Relaxed point defects in CaZrO3 (Pnma)

Each is one defect in a periodic cell, named by the atoms that it adds and removes. Nearby atoms may have rearranged, and its site needn't be the most stable one. Unless it was free, the lattice is the bulk crystal's, which may come from another functional.

One O vacancy (Ca16O47Zr16, charge +2), loosely relaxed in r2SCAN:
79
Lattice="0 0 11.1569 -5.7707 -8.0132 5.5785 5.7707 -8.0132 5.5785" pbc="T T T"
Zr -2.869 -4.003 2.822
Ca -0.315 -1.968 2.896
O 1.182 -3.507 3.905
O -1.711 -3.518 4.479
O -0.227 -6.009 4.968
Zr 5.765 -8.007 5.59
Zr 0.003 -4.006 5.567
Ca -2.586 -6.01 5.666
Ca 3.17 -6.01 5.699
O 0.257 -1.992 6.156
O 1.692 -7.549 6.705
O 1.693 -4.469 6.704
O -4.086 -7.457 6.792
O 4.564 -7.548 7.231
O -1.228 -4.524 7.25
O -1.229 -7.493 7.251
O -2.618 -10.075 7.66
O 3.111 -10.015 7.802
Zr -2.869 -8.25 8.258
Ca 0.298 -6.009 8.272
Ca -0.215 -10.097 8.435
Zr 2.868 -8.002 8.363
Zr 2.869 -4.019 8.364
Ca -0.216 -1.926 8.435
O 2.638 -6.011 8.97
O 1.198 -11.57 9.531
O 1.164 -8.501 9.491
O -4.56 -8.324 9.457
O 1.164 -3.522 9.49
O -1.695 -11.525 10.018
O -1.763 -8.406 10.002
O 4.076 -8.439 10.024
O -1.762 -3.617 9.999
O -0.28 -6.011 10.541
O -0.25 -14.024 10.563
Ca 2.57 -9.937 10.973
Ca -3.158 -10.006 11.12
Zr -0.004 -12.028 11.169
Zr -0.006 -8.012 11.151
Ca 3.19 -6.009 11.225
Zr -0.006 -4.009 11.15
Ca -2.534 -6.01 11.429
O 0.227 -10.02 11.773
O 0.226 -2.003 11.772
O -4.051 -7.558 12.304
O 1.707 -7.539 12.272
O 1.706 -4.482 12.273
O 1.684 -12.583 12.374
O -1.207 -12.489 12.809
O -1.189 -7.537 12.815
O 4.612 -7.543 12.846
O -1.189 -4.485 12.815
O 3.151 -9.959 13.238
O -2.659 -10.019 13.381
Zr 2.9 -11.784 13.835
Ca 0.181 -14.026 13.852
Ca 0.273 -6.012 13.854
Zr -2.871 -8.018 13.98
Zr 2.885 -7.959 13.961
Zr 2.885 -4.062 13.96
Ca -0.315 -10.049 14.053
O -3.091 -6.01 14.536
O 2.629 -6.01 14.584
O 1.212 -11.704 15.036
O -4.574 -8.465 15.109
O 1.18 -8.511 15.061
O -1.695 -11.593 15.601
O -1.714 -8.5 15.639
O 4.074 -8.511 15.597
O -0.218 -14.023 16.14
Ca -3.201 -10.097 16.552
Zr 0.01 -12.039 16.749
Ca 2.612 -10.031 16.698
Zr 0.003 -8.014 16.725
Zr 0.011 -16.006 16.75
O 0.256 -10.027 17.313
O 1.719 -12.474 17.882
O -1.158 -12.489 18.425
Ca 0.319 -14.024 19.458

One O vacancy (Ca16O47Zr16, charge +1, atomic moments summing to 0.3 μB), loosely relaxed in r2SCAN:
79
Lattice="0 0 11.1569 -5.7707 -8.0132 5.5785 5.7707 -8.0132 5.5785" pbc="T T T"
Zr -2.876 -4.01 2.806
Ca -0.315 -1.981 2.888
O 1.175 -3.52 3.899
O -1.709 -3.522 4.463
O -0.227 -6.01 4.963
Zr 5.766 -8.011 5.586
Zr 0.002 -4.006 5.567
Ca -2.58 -6.01 5.68
Ca 3.177 -6.01 5.685
O 0.249 -1.996 6.164
O 1.706 -7.552 6.696
O -4.076 -7.497 6.744
O 1.705 -4.467 6.696
O -1.196 -7.523 7.239
O 4.583 -7.544 7.245
O -1.197 -4.495 7.239
O -2.632 -10.023 7.721
O 3.112 -10.017 7.787
Zr -2.879 -8.126 8.314
Ca 0.275 -6.01 8.282
Ca -0.253 -10.066 8.439
Zr 2.874 -8.006 8.366
Zr 2.875 -4.015 8.366
Ca -0.253 -1.955 8.44
O 2.628 -6.011 8.969
O 1.182 -11.568 9.509
O 1.168 -8.502 9.49
O -4.59 -8.397 9.463
O 1.168 -3.521 9.49
O -1.707 -11.535 10.033
O 4.06 -8.452 10.038
O -1.741 -8.437 10.029
O -1.741 -3.586 10.028
O -0.252 -14.024 10.558
O -0.239 -6.011 10.559
Ca 2.579 -9.976 11.02
Ca -3.171 -10.011 11.104
Zr -0.003 -12.024 11.166
Zr -0.002 -8.017 11.155
Ca 3.181 -6.009 11.226
Zr -0.002 -4.005 11.154
Ca -2.561 -6.009 11.301
O 0.232 -10.02 11.773
O 0.232 -2.002 11.771
O 1.694 -12.542 12.325
O 1.72 -7.552 12.271
O -4.049 -7.549 12.285
O 1.719 -4.468 12.272
O -1.189 -12.491 12.823
O 4.614 -7.555 12.847
O -1.183 -7.537 12.817
O -1.183 -4.485 12.817
O 3.14 -10.01 13.3
O -2.658 -10.018 13.365
Ca 0.255 -14.026 13.86
Zr 2.89 -11.908 13.892
Ca 0.285 -6.012 13.85
Ca -0.315 -10.036 14.045
Zr -2.877 -8.01 13.963
Zr 2.886 -7.991 13.956
Zr 2.886 -4.029 13.956
O -3.105 -6.01 14.554
O 2.642 -6.01 14.561
O 1.182 -11.632 15.042
O -4.59 -8.466 15.087
O 1.174 -8.498 15.055
O -1.71 -11.581 15.615
O -1.711 -8.496 15.622
O 4.063 -8.5 15.611
O -0.238 -14.023 16.138
Ca -3.192 -10.059 16.599
Zr 0.007 -16.014 16.744
Zr 0.007 -12.033 16.743
Ca 2.6 -10.025 16.683
Zr 0.003 -8.014 16.725
O 0.249 -10.024 17.321
O 1.721 -12.483 17.864
O -1.156 -12.478 18.426
Ca 0.314 -14.024 19.454

One Ca vacancy (Ca15O48Zr16, charge -1, atomic moments summing to 0.9 μB), loosely relaxed in r2SCAN:
79
Lattice="0 0 11.1569 -5.7707 -8.0132 5.5785 5.7707 -8.0132 5.5785" pbc="T T T"
Ca -0.302 -2.037 2.874
O 1.168 -3.58 3.906
O -1.71 -3.549 4.445
O -0.251 -6.013 4.979
Zr -5.716 -7.977 5.584
Zr -0.003 -8.021 5.602
Ca -2.56 -6.009 5.645
Zr -0.003 -4.005 5.602
Ca 3.188 -6.011 5.655
O 0.239 -2.013 6.187
O -3.922 -7.685 6.553
O 1.704 -7.532 6.711
O 1.701 -4.495 6.713
O 4.501 -7.619 7.143
O -1.167 -7.578 7.263
O -1.168 -4.445 7.262
O -2.659 -10.011 7.794
O 3.12 -10.008 7.766
Ca 0.232 -6.013 8.302
Zr -2.876 -12.006 8.364
Ca -0.339 -10.005 8.44
Zr -2.963 -7.964 8.368
Zr 2.862 -7.995 8.397
Zr 2.867 -4.029 8.393
Ca -0.339 -2.018 8.44
O -2.977 -6.011 8.983
O 2.606 -6.012 9
O 1.152 -11.547 9.435
O -4.561 -8.597 9.516
O 1.153 -8.492 9.482
O 1.157 -3.532 9.481
O -1.694 -11.559 10.041
O -1.717 -8.464 10.038
O 4.062 -8.488 10.026
O -1.715 -3.556 10.035
O -0.211 -14.024 10.51
O -0.212 -6.011 10.589
Ca 2.598 -10.065 11.11
Ca -3.171 -10.015 11.061
Zr -5.75 -8 11.108
Zr 0.05 -12.06 11.166
Zr -0.004 -8.032 11.153
Ca -2.549 -6.013 11.244
Zr -0.004 -3.99 11.15
Ca 3.193 -6.009 11.257
O 0.236 -10.027 11.762
O 0.237 -1.994 11.761
O 1.848 -12.347 12.132
O -4.015 -7.572 12.237
O 1.733 -7.562 12.262
O 1.733 -4.457 12.262
O -1.269 -12.419 12.722
O -1.151 -7.565 12.847
O -1.15 -4.455 12.847
O 4.625 -7.625 12.851
O -2.65 -10.028 13.344
O 3.112 -10.023 13.374
Zr 2.807 -12.072 13.946
Zr -2.899 -8.021 13.938
Zr 2.893 -8.028 13.942
Ca 0.316 -6.011 13.875
Ca -0.303 -9.989 14.032
O -3.14 -6.012 14.532
O 2.677 -6.011 14.532
O -4.62 -8.489 15.012
O 1.211 -11.44 15.096
O 1.167 -8.443 15.062
O -1.707 -11.552 15.604
O -1.711 -8.478 15.603
O 4.074 -8.471 15.623
O -0.262 -14.026 16.343
Ca 2.599 -10.02 16.639
Zr 0.022 -12.038 16.686
Ca -3.173 -9.978 16.687
O 0.239 -10.012 17.344
O 1.755 -12.468 17.817
O -1.145 -12.413 18.428
Ca 0.283 -14.027 19.369
Zr 2.872 -12.018 19.515

One Zr vacancy (Ca16O48Zr15, charge -4), loosely relaxed in r2SCAN:
79
Lattice="0 0 11.1569 -5.7707 -8.0132 5.5785 5.7707 -8.0132 5.5785" pbc="T T T"
Ca -0.291 -1.817 2.701
O 1.148 -3.529 3.892
O -1.756 -3.612 4.507
O -0.253 -6.008 5.014
Ca 3.58 -6.553 5.61
Ca -2.64 -5.971 5.601
Zr 0.015 -3.984 5.598
Zr 0 -0.002 5.578
O 0.23 -1.997 6.226
O 1.755 -7.626 6.674
O -3.851 -7.521 6.744
O 1.703 -4.465 6.706
O -1.199 -4.525 7.232
O -1.037 -7.639 7.354
O 4.568 -7.611 7.474
O -2.696 -10.015 7.744
O 3.131 -10.03 7.817
Ca 0.318 -5.964 8.268
Ca -0.317 -10.004 8.413
Zr -2.846 -7.994 8.38
Zr 2.885 -7.996 8.414
Zr -2.887 -4.009 8.366
Zr 2.886 -4.009 8.367
Ca -0.362 -1.865 8.684
O -3.121 -5.998 9.009
O 2.586 -5.999 9.023
O 1.127 -3.571 9.43
O 1.19 -11.494 9.492
O -4.606 -8.472 9.479
O 1.132 -8.533 9.492
O -1.7 -11.42 9.986
O -1.725 -3.583 10.042
O -1.73 -8.512 10.099
O 3.997 -8.476 10.145
O -0.192 -13.855 10.546
O -0.265 -6.05 10.486
Zr -0.052 -12.005 11.142
Ca 2.545 -10.06 11.06
Ca -3.216 -10.012 11.054
Zr -0.001 -8.016 11.156
Zr 0.051 -4.028 11.172
Ca -2.547 -5.969 11.251
Ca 3.215 -6.021 11.258
O 0.265 -9.982 11.825
O 0.194 -2.177 11.763
O -4 -7.55 12.17
O 1.729 -7.522 12.212
O 1.721 -12.453 12.271
O 1.698 -4.615 12.329
O 4.604 -7.554 12.833
O -1.132 -7.502 12.82
O -1.192 -4.54 12.82
O -1.128 -12.462 12.884
O -2.585 -10.032 13.288
O 3.119 -10.035 13.302
Ca 0.362 -14.168 13.63
Zr -2.887 -8.034 13.898
Zr 2.846 -8.039 13.93
Ca 0.317 -6.032 13.899
Zr -2.885 -4.009 13.946
Zr 2.885 -4.01 13.946
Ca -0.319 -10.06 14.044
O -3.131 -6.002 14.495
O 2.698 -6.018 14.57
O -4.565 -8.425 14.84
O 1.037 -8.388 14.958
O 1.197 -11.504 15.08
O -1.709 -11.558 15.611
O 3.851 -8.516 15.567
O -1.753 -8.403 15.637
O -0.233 -14.032 16.086
Zr -0.019 -12.045 16.713
Ca 2.637 -10.063 16.712
Ca -3.571 -9.491 16.699
Zr 0.001 -8.015 16.735
O 0.252 -10.021 17.299
O 1.753 -12.418 17.807
O -1.148 -12.5 18.422
Ca 0.292 -14.206 19.604

One Zr vacancy (Ca16O48Zr15, charge -3, atomic moments summing to 0.9 μB), loosely relaxed in r2SCAN:
79
Lattice="0 0 11.1569 -5.7707 -8.0132 5.5785 5.7707 -8.0132 5.5785" pbc="T T T"
Ca -0.281 -1.851 2.718
O 1.142 -3.525 3.889
O -1.746 -3.604 4.499
O -0.256 -6.009 5.016
Ca 3.507 -6.455 5.609
Ca -2.64 -5.978 5.609
Zr 0.012 -3.986 5.598
Zr -0.001 -0.003 5.578
O 0.232 -1.999 6.243
O -3.863 -7.555 6.742
O 1.749 -7.619 6.68
O 1.726 -4.482 6.685
O -1.193 -4.515 7.236
O -1.048 -7.639 7.347
O 4.566 -7.613 7.437
O -2.677 -10.023 7.747
O 3.13 -10.029 7.809
Ca 0.313 -5.967 8.259
Ca -0.315 -10.026 8.408
Zr -2.848 -8.001 8.382
Zr 2.865 -8.019 8.412
Zr -2.886 -4.009 8.367
Zr 2.885 -4.01 8.366
Ca -0.371 -1.881 8.666
O -3.12 -6.002 8.998
O 2.603 -6.011 9.005
O 1.128 -3.574 9.423
O 1.193 -11.498 9.494
O -4.601 -8.484 9.489
O 1.138 -8.531 9.488
O -1.705 -11.441 9.997
O -1.723 -3.577 10.039
O -1.731 -8.508 10.102
O 4.01 -8.48 10.118
O -0.265 -6.053 10.487
O -0.196 -13.864 10.556
Zr -0.041 -12.001 11.145
Ca 2.561 -10.06 11.068
Ca -3.216 -10.016 11.063
Zr 0 -8.016 11.155
Ca -2.563 -5.97 11.243
Ca 3.214 -6.017 11.25
Zr 0.041 -4.031 11.167
O 0.264 -9.98 11.825
O 0.198 -2.168 11.752
O -4.013 -7.55 12.197
O 1.729 -7.526 12.21
O 1.721 -12.458 12.274
O 1.704 -4.593 12.316
O -1.138 -7.502 12.824
O 4.601 -7.545 12.824
O -1.193 -4.535 12.818
O -1.128 -12.459 12.888
O -2.605 -10.019 13.309
O 3.12 -10.03 13.313
Ca 0.369 -14.151 13.651
Zr -2.864 -8.009 13.9
Zr 2.848 -8.031 13.93
Ca 0.315 -6.008 13.905
Zr -2.885 -4.009 13.946
Zr 2.884 -4.01 13.946
Ca -0.314 -10.063 14.053
O -3.13 -6.003 14.504
O 2.677 -6.009 14.566
O -4.566 -8.42 14.878
O 1.046 -8.39 14.964
O 1.192 -11.515 15.076
O -1.728 -11.546 15.628
O 3.861 -8.48 15.569
O -1.749 -8.411 15.632
O -0.234 -14.031 16.071
Zr -0.014 -12.044 16.713
Ca 2.638 -10.055 16.703
Ca -3.501 -9.585 16.702
Zr 0.001 -8.015 16.735
O 0.254 -10.021 17.297
O 1.744 -12.426 17.816
O -1.143 -12.504 18.424
Ca 0.283 -14.172 19.587

One interstitial O atom (Ca16O49Zr16, charge -2), relaxed in r2SCAN:
81
Lattice="0 0 11.1569 -5.7707 -8.0132 5.5785 5.7707 -8.0132 5.5785" pbc="T T T"
Zr 2.842 -4.015 2.812
Zr -2.821 -3.935 2.753
Ca -0.165 -1.928 2.831
O 1.203 -3.535 3.965
O -1.454 -3.25 4.058
O -0.326 -5.965 5.036
Zr -0.017 -7.978 5.58
Ca -2.803 -6.186 5.56
Ca 3.147 -5.9 5.66
Zr -0.247 -3.974 5.696
O -2.286 -4.086 6.112
O 0.147 -1.942 6.209
O 1.734 -4.334 6.641
O -4.089 -7.71 6.724
O 1.688 -7.451 6.682
O 4.596 -7.53 7.237
O -1.175 -7.593 7.274
O 3.061 -9.959 7.631
O -2.686 -10.035 7.786
O -0.665 -4.254 7.795
Zr -2.763 -4.075 8.158
Zr 2.882 -8.027 8.32
Ca 0.337 -6.14 8.323
Zr 2.838 -3.982 8.342
Ca -0.306 -10.086 8.444
Zr -2.87 -8.026 8.406
Ca -0.287 -2.049 8.509
O -3.032 -6.036 8.936
O 2.641 -5.987 8.955
O 1.143 -8.472 9.429
O 1.233 -11.582 9.521
O -4.599 -8.42 9.532
O 1.297 -3.438 9.623
O -1.705 -11.613 10.046
O 4.036 -8.37 10.029
O -1.708 -8.572 10.064
O -1.76 -3.617 10.091
O -0.214 -14.048 10.5
O -0.204 -6.06 10.559
Ca -3.266 -10.159 11.069
Ca 2.707 -10.033 11.061
Zr -0.021 -4.023 11.121
Zr 0.026 -12.056 11.199
Zr 0.007 -8.054 11.158
Ca 3.163 -6.006 11.226
Ca -2.589 -5.903 11.198
O 0.191 -2.019 11.717
O 0.317 -10.057 11.77
O 1.754 -7.587 12.232
O -4.061 -7.473 12.265
O 1.675 -4.517 12.316
O 1.374 -12.757 12.513
O -1.202 -4.561 12.743
O -1.271 -12.503 12.789
O -1.112 -7.587 12.855
O 4.587 -7.483 12.851
O -2.644 -9.981 13.312
O 3.096 -9.998 13.421
Ca 0.235 -14.032 13.93
Zr -2.878 -8.001 13.895
Zr 2.876 -8 13.939
Ca 0.254 -5.962 13.913
Ca -0.271 -10.041 14.024
O -3.083 -5.971 14.467
O 2.608 -6.019 14.568
O 1.122 -8.434 15.044
O 1.206 -11.564 15.064
O -4.583 -8.433 15.059
O -1.671 -11.482 15.561
O 4.033 -8.5 15.615
O -1.768 -8.396 15.639
O -0.266 -13.987 16.179
Ca 2.552 -10.089 16.523
Zr 0.004 -11.981 16.694
Ca -3.199 -9.985 16.652
Zr 5.722 -8.02 16.708
Zr -0.012 -15.997 16.773
O 0.215 -9.972 17.324
O 1.713 -12.414 17.832
O -1.163 -12.418 18.415
Ca 0.332 -13.943 19.406

One interstitial Ca atom (Ca17O48Zr16, charge +2), loosely relaxed in r2SCAN:
81
Lattice="0 0 11.1569 -5.7707 -8.0132 5.5785 5.7707 -8.0132 5.5785" pbc="T T T"
Ca -0.326 -2.01 2.887
O 1.149 -3.564 3.858
O -1.76 -3.528 4.5
O -0.258 -6.025 4.971
Zr 0.147 -4.128 5.532
Zr -5.726 -8.009 5.616
Ca 3.233 -6.01 5.643
Ca -2.592 -5.954 5.666
O 0.338 -2.013 6.151
O 1.77 -7.55 6.641
O -4.024 -7.518 6.694
O 1.743 -4.519 6.703
O -1.186 -4.245 7.215
O -1.16 -7.521 7.263
O 4.66 -7.547 7.301
O -2.645 -10.026 7.765
O 3.016 -10.027 7.908
Zr 2.932 -7.915 8.295
Ca 0.31 -6.015 8.316
Ca -0.399 -10.026 8.404
Zr -2.877 -8.013 8.354
Zr -2.9 -4.059 8.462
Ca -0.219 -2.013 8.649
O -3.121 -6.036 9.002
O 2.662 -6 8.983
O 1.052 -11.726 9.335
O 1.051 -8.325 9.337
O -4.619 -8.477 9.437
O 1.195 -3.563 9.507
O -1.752 -11.608 10.059
O 4.012 -8.511 10.082
O -1.75 -8.444 10.059
O -1.715 -3.629 10.132
Ca 2.096 -10.025 10.215
O -0.22 -14.047 10.562
O -0.218 -6.006 10.564
Ca -3.126 -10.025 11.081
Zr -5.625 -7.911 11.109
Zr -0.013 -12.076 11.152
Zr -0.013 -7.975 11.156
Ca 3.18 -6.083 11.245
Ca -2.535 -6.025 11.224
Zr 0.047 -4.03 11.192
O 0.258 -10.026 11.585
Ca 3.97 -10.03 11.83
O 0.236 -2.013 11.755
O 1.707 -12.462 12.303
O 1.716 -7.598 12.297
O -4.022 -7.523 12.28
O 1.743 -4.526 12.277
O -1.158 -12.482 12.828
O 4.593 -7.796 12.798
O -1.153 -7.575 12.834
O -1.112 -4.492 12.877
O -2.619 -10.026 13.347
O 3.016 -10.027 13.736
Ca 0.326 -13.978 13.862
Ca 0.327 -6.073 13.861
Zr -2.841 -4.127 13.872
Zr 2.894 -4.024 13.933
Zr -2.848 -12.009 13.974
Ca -0.206 -10.021 13.95
Zr -2.847 -8.044 13.975
Zr 2.871 -7.98 14.04
O -3.113 -6.041 14.559
O 2.653 -6.004 14.577
O 1.113 -11.619 15.055
O -4.574 -8.479 15.089
O 1.117 -8.431 15.057
O -1.715 -11.564 15.637
O -1.713 -8.488 15.639
O 4.057 -8.414 15.71
O -0.256 -14.026 16.131
Zr -0.009 -12.011 16.748
Ca -3.159 -10.024 16.658
Ca 2.609 -10.028 16.678
Zr -0.005 -8.039 16.75
O 0.243 -10.026 17.349
O 1.768 -12.497 17.793
O -1.163 -12.528 18.419
Ca 0.303 -14.038 19.472

One interstitial Zr atom (Ca16O48Zr17, charge +4), loosely relaxed in r2SCAN:
81
Lattice="0 0 11.1569 -5.7707 -8.0132 5.5785 5.7707 -8.0132 5.5785" pbc="T T T"
Ca -0.295 -2.019 2.83
O 1.137 -3.616 3.827
O -1.737 -3.397 4.62
O -0.264 -6.063 4.926
Zr 0.245 -4.249 5.497
Zr -5.742 -8.007 5.621
Ca 3.216 -6.085 5.637
Ca -2.624 -5.992 5.674
O 0.424 -2.024 6.155
O 1.767 -7.599 6.679
O -4.053 -7.529 6.7
O 1.76 -4.591 6.715
O -1.162 -7.473 7.237
O -1.145 -4.031 7.155
O 4.633 -7.615 7.317
O -2.633 -10.027 7.765
O 3.03 -10.028 7.942
Zr -2.859 -8.01 8.334
Zr 2.893 -7.971 8.335
Ca 0.321 -6.02 8.36
Ca -0.38 -10.019 8.452
Ca -0.167 -2.002 8.781
O -3.097 -5.991 8.942
O 2.668 -6.035 9.007
O 1.054 -11.696 9.399
O -4.619 -8.457 9.424
O 1.058 -8.358 9.404
O 1.209 -3.609 9.519
O -1.773 -11.629 10.045
O -1.769 -8.406 10.046
O -1.701 -3.529 10.025
O 4.031 -8.647 10.202
Ca 1.984 -10.03 10.484
O -0.28 -14.062 10.571
O -0.275 -5.982 10.57
Ca -3.03 -10.015 11.106
Zr -5.529 -7.795 11.073
Zr -0.073 -12.101 11.177
Zr -0.068 -7.943 11.179
Ca -2.553 -5.964 11.213
Ca 3.145 -6.028 11.245
Zr 0.026 -4.025 11.191
O 0.061 -10.021 11.619
O 0.228 -2.009 11.693
Zr 4.251 -10.029 11.764
O 1.666 -12.492 12.288
O 1.675 -7.553 12.284
O -4.008 -7.464 12.287
O 1.722 -4.493 12.272
O 4.637 -8.034 12.737
O -1.18 -12.519 12.846
O -1.178 -7.523 12.847
O -1.134 -4.411 12.894
O 2.884 -10.028 13.23
O -2.656 -10.026 13.385
Ca 0.324 -14.012 13.81
Ca 0.327 -6.024 13.812
Zr -2.882 -4.07 13.909
Zr -2.841 -12.031 13.994
Zr 2.834 -12.041 14.001
Ca -0.244 -10.029 13.978
Zr -2.836 -8.021 13.999
Zr 2.834 -8.01 14
O 2.679 -6.049 14.519
O -3.097 -6.004 14.589
O 1.182 -11.543 15.091
O 1.187 -8.514 15.091
O -4.565 -8.409 15.099
O -1.693 -11.563 15.638
O -1.688 -8.509 15.633
O 4.069 -8.499 15.608
O -0.259 -13.998 16.082
Ca -3.156 -10.034 16.657
Ca 2.616 -10.022 16.731
Zr -0.004 -11.984 16.761
Zr -0.007 -8.072 16.758
O 0.223 -10.029 17.39
O 1.765 -12.468 17.837
O -1.163 -12.59 18.394
Ca 0.327 -14.036 19.521
Zr -2.855 -12.043 19.492

One interstitial Zr atom (Ca16O48Zr17, charge +3, atomic moments summing to 0.8 μB), loosely relaxed in r2SCAN:
81
Lattice="0 0 11.1569 -5.7707 -8.0132 5.5785 5.7707 -8.0132 5.5785" pbc="T T T"
Ca -0.309 -2.013 2.812
O 1.13 -3.589 3.802
O -1.807 -3.461 4.574
O -0.239 -6.05 4.966
Zr 0.221 -4.152 5.515
Zr -5.744 -8.001 5.614
Ca 3.178 -6.065 5.62
Ca -2.58 -5.974 5.678
O 0.493 -1.981 6.212
O 1.77 -7.595 6.683
O -4.044 -7.53 6.686
O 1.767 -4.574 6.734
O -1.161 -7.493 7.25
O -1.154 -4.135 7.215
O 4.639 -7.622 7.32
O -2.634 -10.023 7.762
O 3.02 -10.028 7.923
Zr -2.867 -8.011 8.337
Zr 2.896 -7.97 8.341
Ca 0.316 -5.999 8.32
Ca -0.371 -10.018 8.433
Ca -0.182 -1.993 8.761
O -3.122 -6.004 8.952
O 2.678 -6.036 9.019
O 1.032 -11.696 9.385
O -4.63 -8.457 9.417
O 1.061 -8.367 9.402
O 1.201 -3.6 9.512
O -1.773 -8.405 10.049
O -1.716 -3.538 10.045
O -1.786 -11.64 10.05
O 4.039 -8.667 10.179
Ca 1.996 -10.045 10.487
O -0.297 -14.067 10.561
O -0.275 -5.982 10.551
Ca -3.011 -10.022 11.125
Zr -5.523 -7.833 11.104
Zr -0.075 -12.112 11.168
Zr -0.06 -7.939 11.172
Ca -2.553 -5.957 11.205
Zr 0.028 -4.029 11.184
Ca 3.175 -6.041 11.258
O 0.059 -10.025 11.617
Zr 4.265 -10.085 11.737
O 0.228 -2.008 11.692
O 1.669 -12.487 12.276
O 1.681 -7.561 12.273
O -3.984 -7.44 12.29
O 1.726 -4.494 12.257
O 4.65 -7.96 12.76
O -1.173 -12.516 12.851
O -1.161 -7.53 12.855
O -1.141 -4.421 12.88
O 2.92 -10.043 13.285
O -2.631 -10.022 13.402
Ca 0.315 -14.016 13.836
Ca 0.321 -6.016 13.852
Zr -2.885 -4.08 13.91
Zr -2.846 -12.034 13.99
Zr 2.846 -12.05 13.997
Ca -0.239 -10.028 13.97
Zr -2.833 -8.015 13.997
Zr 2.85 -8.016 13.974
O 2.674 -6.045 14.501
O -3.101 -6.01 14.595
O 1.161 -11.563 15.081
O 1.18 -8.497 15.077
O -4.566 -8.414 15.092
O -1.706 -11.569 15.65
O -1.695 -8.49 15.643
O 4.062 -8.494 15.611
O -0.256 -14.013 16.11
Ca -3.161 -10.027 16.656
Ca 2.608 -10.017 16.724
Zr -0.001 -8.045 16.75
Zr -0.007 -11.985 16.757
O 0.231 -10.024 17.373
O 1.755 -12.473 17.827
O -1.166 -12.571 18.399
Ca 0.311 -14.042 19.5
Zr -2.869 -12.036 19.491

O in place of one Ca atom (Ca15O49Zr16, charge +2), loosely relaxed in r2SCAN:
80
Lattice="0 0 11.1569 -5.7707 -8.0132 5.5785 5.7707 -8.0132 5.5785" pbc="T T T"
Ca -0.307 -2.044 2.867
O 1.185 -3.572 3.911
O -1.693 -3.548 4.439
O -0.219 -5.999 4.995
Zr -5.69 -7.991 5.582
Zr -0.003 -7.964 5.596
Ca 3.17 -6.061 5.59
Zr 0.022 -4.039 5.591
Zr 0.04 -0.177 5.589
Ca -2.558 -6.017 5.652
O 0.25 -2.008 6.242
O -3.905 -7.713 6.566
O 1.715 -7.545 6.713
O 1.838 -4.414 6.663
O 4.538 -7.582 7.205
O -1.144 -7.612 7.281
O -1.119 -4.428 7.276
O -2.61 -10.049 7.834
O 3.1 -10.01 7.767
Zr -2.964 -7.972 8.392
Zr 2.838 -8.018 8.399
Ca 0.197 -6.029 8.358
Ca -0.338 -9.896 8.489
Zr 2.778 -3.946 8.464
Ca -0.365 -2.074 8.515
O -2.986 -6.008 8.968
O 2.63 -5.994 8.984
O 1.121 -11.538 9.437
O -4.562 -8.604 9.528
O 1.177 -8.467 9.53
O 1.144 -3.565 9.495
O -1.712 -8.484 10.039
O 4.09 -8.456 10.024
O -1.707 -3.553 10.039
O -1.709 -11.712 10.12
O -0.188 -14.023 10.592
O -0.208 -6.021 10.626
Ca -3.118 -10.1 11.039
Zr 0.129 -12.046 11.086
Ca 2.615 -10.041 11.123
Zr -0.041 -8.041 11.191
Ca -2.561 -5.998 11.248
Zr -0.035 -4 11.205
Ca 3.069 -6.027 11.277
O 0.166 -10.076 11.788
O 0.214 -1.999 11.757
O 1.881 -12.332 12.126
O -4.103 -7.476 12.245
O 1.685 -7.604 12.294
O 1.688 -4.459 12.302
O 4.568 -7.457 12.672
O -1.199 -4.47 12.844
O -1.183 -7.555 12.856
O -0.909 -12.779 13.253
O -2.582 -10.054 13.312
O 3.145 -10.001 13.373
O -0.212 -13.83 13.895
Zr 2.825 -12.056 13.948
Zr -2.912 -8.016 13.937
Zr 2.898 -8.014 13.921
Ca 0.312 -6.007 13.865
Zr -2.898 -4.022 13.935
Ca -0.28 -9.915 14.059
O -3.156 -6.012 14.55
O 2.667 -6.023 14.509
O -4.629 -8.507 15.013
O 1.211 -11.43 15.11
O 1.212 -8.436 15.102
O -0.389 -13.874 15.194
O -1.729 -11.462 15.635
O -1.706 -8.439 15.598
O 4.1 -8.406 15.608
Ca 2.645 -9.965 16.623
Zr 0 -11.837 16.743
Ca -3.163 -9.935 16.745
O 0.244 -9.997 17.382
O 1.656 -12.533 17.828
O -1.207 -12.593 18.253
Ca 0.267 -14.033 19.402
Zr -2.873 -12.033 19.519
